Relaxed surfaces of ScZr6N8 (Fm-3m)

Miller indices refer to the conventional cell with roughly a = 9.1 Å. A slab's termination, or an adsorbate's site, needn't be the most stable one. Unless it was free, the lattice is the bulk crystal's, which may come from another functional.

A (100) slab (24 N, 3 Sc and 18 Zr atoms), relaxed in r2SCAN with the first 15 atoms held:
45
Lattice="6.4192 0 0 0 6.4192 0 0 0 26.4325" pbc="T T F"
N 3.21 3.21 12.039
N 3.21 0 12.124
Zr 1.605 1.605 12.124
Zr 4.814 1.605 12.124
N 0 3.21 12.124
Zr 1.605 4.814 12.124
Zr 4.814 4.814 12.124
N 0 0 12.209
Sc 0 0 14.393
Zr 3.21 0 14.393
N 1.545 1.545 14.393
N 4.874 1.545 14.393
Zr 0 3.21 14.393
N 1.545 4.874 14.393
N 4.874 4.874 14.393
N 0 0 7.37
N 3.21 0 7.58
N 0 3.21 7.58
N 3.21 3.21 7.561
Zr 1.579 1.579 7.707
Zr 4.841 1.579 7.707
Zr 1.579 4.841 7.707
Zr 4.841 4.841 7.707
N 1.66 1.66 9.794
N 4.759 1.66 9.794
N 1.66 4.759 9.794
N 4.759 4.759 9.794
Zr 3.21 0 9.878
Zr 0 3.21 9.878
Sc 3.21 3.21 9.868
N 0 0 16.55
N 3.21 0 16.75
Zr 1.604 1.604 16.685
Zr 4.816 1.604 16.685
N 0 3.21 16.75
Zr 1.604 4.816 16.685
Zr 4.816 4.816 16.685
N 3.21 3.21 16.752
Zr 3.21 0 18.907
N 1.689 1.689 18.851
N 4.73 1.689 18.851
Zr 0 3.21 18.907
Sc 3.21 3.21 18.913
N 1.689 4.73 18.851
N 4.73 4.73 18.851
